Relaxed structures: CdSnPAs

In CdSnPAs, one As atom in 8 was replaced by Se or Sb. All runs used one cell of 32 atoms, in which the atoms and the lattice relaxed.

CdSnPAs (I212121), relaxed in HISS:
{"group": "I2_12_12_1", "cell": {"a": 5.967, "b": 6.024, "c": 11.739}, "sites": [["As", "4a", 0.2479, 0, 0.25], ["Cd", "4c", 0, 0.25, 0.6169], ["P", "4b", 0.25, 0.4858, 0], ["Sn", "4c", 0, 0.25, 0.1231]]}

Se substituting for As in CdSnPAs (I212121), 1 in 8, relaxed in r2SCAN:
32
Lattice="5.9908 -6.0829 -0.0503 5.9908 6.0829 0.0503 -5.9908 0.0987 11.9195" pbc="T T T"
P 7.504 0.055 0.036
Cd 5.938 -1.525 1.358
Sn 2.964 1.378 1.371
Cd 5.936 4.506 1.423
Sn 8.985 1.533 1.49
As 1.51 -3.017 2.955
As -1.465 0.034 2.973
As 4.526 0.015 2.987
Se 1.622 3.066 3.005
Sn 2.994 -1.484 4.469
Cd -0.053 1.574 4.601
Cd 5.936 1.627 4.587
Sn 2.964 4.754 4.639
P 4.517 -2.884 5.949
P 1.513 -0.006 5.924
P 7.44 0.113 6.047
P 4.487 3.231 5.998
Cd 2.997 1.585 7.315
Cd 3.016 -4.441 7.367
Sn 0.022 -1.44 7.42
Sn 5.987 -1.428 7.448
As -1.476 0.074 8.94
As 4.454 0.074 8.94
As 1.52 3.087 8.926
As 1.52 -2.939 8.954
Sn -0.004 -4.507 10.381
Cd -2.975 -1.494 10.462
Sn 0.022 1.588 10.459
Cd 2.997 -1.437 10.564
P -4.541 0.035 11.832
P -1.474 -3.05 11.88
P -1.503 2.999 11.931

Se substituting for As in CdSnPAs (I212121), 1 in 8, relaxed in PBEsol:
32
Lattice="5.9718 -6.0404 -0.0095 5.9718 6.0404 0.0095 -5.9718 0.0185 11.8521" pbc="T T T"
P 7.468 0.032 0.017
Cd 5.91 -1.493 1.343
Sn 3.011 1.409 1.389
Cd 5.961 4.488 1.368
Sn 8.949 1.517 1.462
As -1.447 0.009 2.928
As 4.524 0 2.998
Se 1.534 3.025 2.968
As 7.438 3.025 2.968
Sn 2.977 -1.507 4.464
Sn 3.011 4.641 4.546
Cd -0.062 1.502 4.583
Cd 5.961 1.561 4.568
P 4.485 -2.938 5.934
P 1.496 -0.023 5.909
P 4.473 3.106 5.947
P 7.427 0.011 5.967
Cd 3.003 -4.501 7.308
Cd 2.986 1.522 7.291
Sn 0.014 -1.482 7.388
Sn 5.973 -1.495 7.416
As 1.537 -2.993 8.887
As -1.516 0.014 8.889
As 4.43 0.014 8.889
As 1.537 3.021 8.891
Sn 0.001 -4.518 10.352
Sn 0.014 1.51 10.39
Cd -2.969 -1.512 10.461
Cd 2.986 -1.495 10.487
P -1.487 -3.074 11.835
P -4.516 0.017 11.811
P -1.499 2.962 11.84

Se substituting for As in CdSnPAs (I212121), 1 in 8, relaxed in HSE06:
32
Lattice="5.996 -6.0777 -0.0419 5.996 6.0777 0.0419 -5.996 0.082 11.9279" pbc="T T T"
P 7.506 0.06 0.031
Cd 5.943 -1.523 1.365
Sn 2.981 1.39 1.373
Cd 5.957 4.507 1.421
Sn 8.991 1.529 1.482
As 1.522 -3.018 2.961
As -1.477 0.029 2.971
As 4.519 0.012 2.993
Se 1.626 3.059 3.003
Sn 2.995 -1.488 4.482
Cd -0.053 1.564 4.599
Cd 5.957 1.612 4.584
Sn 2.981 4.729 4.633
P 1.51 -0.019 5.933
P 4.515 -2.887 5.957
P 7.453 0.078 6.041
P 4.496 3.214 6
Cd 2.998 1.577 7.332
Cd 3.013 -4.453 7.377
Sn 0.018 -1.448 7.424
Sn 5.991 -1.44 7.449
As -1.477 0.062 8.946
As 4.468 0.062 8.946
As 1.504 3.076 8.934
As 1.504 -2.953 8.958
Sn -0.005 -4.514 10.401
Cd -2.983 -1.502 10.473
Sn 0.018 1.572 10.468
Cd 2.998 -1.454 10.56
P -1.481 -3.068 11.893
P -4.539 0.045 11.851
P -1.5 2.986 11.934

Sb substituting for As in CdSnPAs (I212121), 1 in 8, relaxed in r2SCAN:
32
Lattice="6.0273 -6.0966 -0.0065 6.0273 6.0966 0.0065 -6.0273 0.0128 11.8656" pbc="T T T"
Cd 5.943 -1.451 1.255
Sn 3.053 1.468 1.401
Cd 6.027 4.567 1.387
Sn 9.037 1.529 1.473
Sb 7.447 -3.045 2.963
As -1.493 0.01 2.969
As 4.534 -0.004 2.964
As 7.53 3.052 2.97
Sn 3.01 -1.523 4.46
Sn 3.053 4.635 4.539
Cd 6.027 1.536 4.552
Cd -0.084 1.457 4.678
P 4.486 -2.949 5.967
P 1.52 -0.094 5.959
P 7.54 -0.026 5.964
P 4.552 3.147 5.956
Cd 3.037 1.529 7.292
Cd 3.003 -4.548 7.363
Sn 0.031 -1.535 7.43
Sn 6.026 -1.499 7.387
As 1.519 3.058 8.845
As -1.484 0.01 8.899
As 4.52 0.01 8.899
As 1.519 -3.038 8.954
Sn -0.002 -4.578 10.405
Cd -3.024 -1.529 10.429
Sn 0.031 1.554 10.369
Cd 3.037 -1.509 10.506
P -1.541 -3.129 11.825
P -4.515 0.045 11.834
P 1.52 0.113 11.84
P -1.475 2.969 11.849

Sb substituting for As in CdSnPAs (I212121), 1 in 8, relaxed in PBEsol:
32
Lattice="5.9842 -6.0607 -0.006 5.9842 6.0607 0.006 -5.9842 0.0118 11.8219" pbc="T T T"
Cd 5.898 -1.44 1.238
Sn 3.031 1.462 1.401
Cd 5.984 4.541 1.372
Sn 8.972 1.519 1.473
Sb 7.364 -3.027 2.952
As -1.455 0.009 2.958
As 4.529 -0.004 2.953
As 7.448 3.033 2.958
Sn 2.987 -1.514 4.438
Cd 5.984 1.525 4.545
Sn 3.031 4.605 4.515
Cd -0.086 1.446 4.673
P 4.453 -2.949 5.945
P 1.51 -0.076 5.937
P 7.486 -0.011 5.94
P 4.519 3.109 5.932
Cd 2.982 -4.524 7.326
Cd 3.017 1.518 7.257
Sn 0.03 -1.527 7.405
Sn 5.984 -1.492 7.362
As 1.536 3.039 8.812
As 1.536 -3.021 8.921
As -1.499 0.009 8.866
As 4.462 0.009 8.866
Sn 0.03 1.545 10.328
Sn -0.001 -4.552 10.365
Cd -3.002 -1.519 10.401
Cd 3.017 -1.5 10.476
P -1.531 -3.094 11.781
P -4.482 0.028 11.793
P 1.51 0.093 11.795
P -1.465 2.97 11.806

Sb substituting for As in CdSnPAs (I212121), 1 in 8, relaxed in HSE06:
32
Lattice="6.0249 -6.0927 -0.0067 6.0249 6.0927 0.0067 -6.0249 0.0132 11.8751" pbc="T T T"
Cd 5.944 -1.451 1.266
Sn 3.05 1.467 1.398
Cd 6.024 4.564 1.394
Sn 9.034 1.529 1.471
As 4.523 -6.082 2.965
As 1.511 -3.043 2.965
Sb 7.457 -3.043 2.965
As 4.523 -0.004 2.966
Sn 3.009 -1.522 4.467
Sn 3.05 4.633 4.546
Cd 6.025 1.535 4.551
Cd -0.081 1.458 4.672
P 4.487 -2.942 5.97
P 1.52 -0.099 5.962
P 7.536 -0.032 5.969
P 4.549 3.151 5.96
Cd 3.034 1.528 7.305
Cd 3.003 -4.545 7.371
Sn 0.029 -1.532 7.43
Sn 6.023 -1.499 7.39
As -1.476 0.01 8.906
As 4.527 0.01 8.906
As 1.508 3.055 8.856
As 1.508 -3.035 8.957
Sn -0.002 -4.574 10.416
Cd -3.022 -1.528 10.435
Sn 0.029 1.552 10.383
Cd 3.034 -1.509 10.508
P -1.537 -3.131 11.836
P -4.514 0.052 11.844
P 1.52 0.119 11.85
P -1.476 2.962 11.859

Sb substituting for As in CdSnPAs (I212121), 1 in 8, relaxed in HISS:
32
Lattice="5.9909 -6.0519 -0.0072 5.9909 6.0519 0.0072 -5.9909 0.014 11.7979" pbc="T T T"
Cd 5.911 -1.446 1.268
Sn 3.036 1.454 1.384
Cd 5.99 4.533 1.39
Sn 8.982 1.518 1.458
As 4.488 -6.041 2.944
As 1.512 -3.022 2.946
Sb 7.431 -3.022 2.946
As 4.488 -0.004 2.947
Sn 2.991 -1.511 4.441
Cd 5.99 1.526 4.516
Sn 3.036 4.604 4.522
Cd -0.08 1.453 4.631
P 4.461 -2.918 5.93
P 1.508 -0.099 5.921
P 7.493 -0.034 5.931
P 4.524 3.134 5.924
Cd 2.986 -4.514 7.328
Sn 5.988 -1.489 7.34
Cd 3.015 1.518 7.263
Sn 0.029 -1.52 7.38
As -1.458 0.01 8.848
As 4.51 0.01 8.848
As 1.491 3.035 8.799
As 1.491 -3.014 8.898
Sn -0.002 -4.542 10.35
Sn 0.029 1.541 10.317
Cd -3.005 -1.517 10.361
Cd 3.015 -1.497 10.434
P -1.529 -3.113 11.759
P -4.489 0.055 11.766
P 1.508 0.12 11.776
P -1.467 2.939 11.78
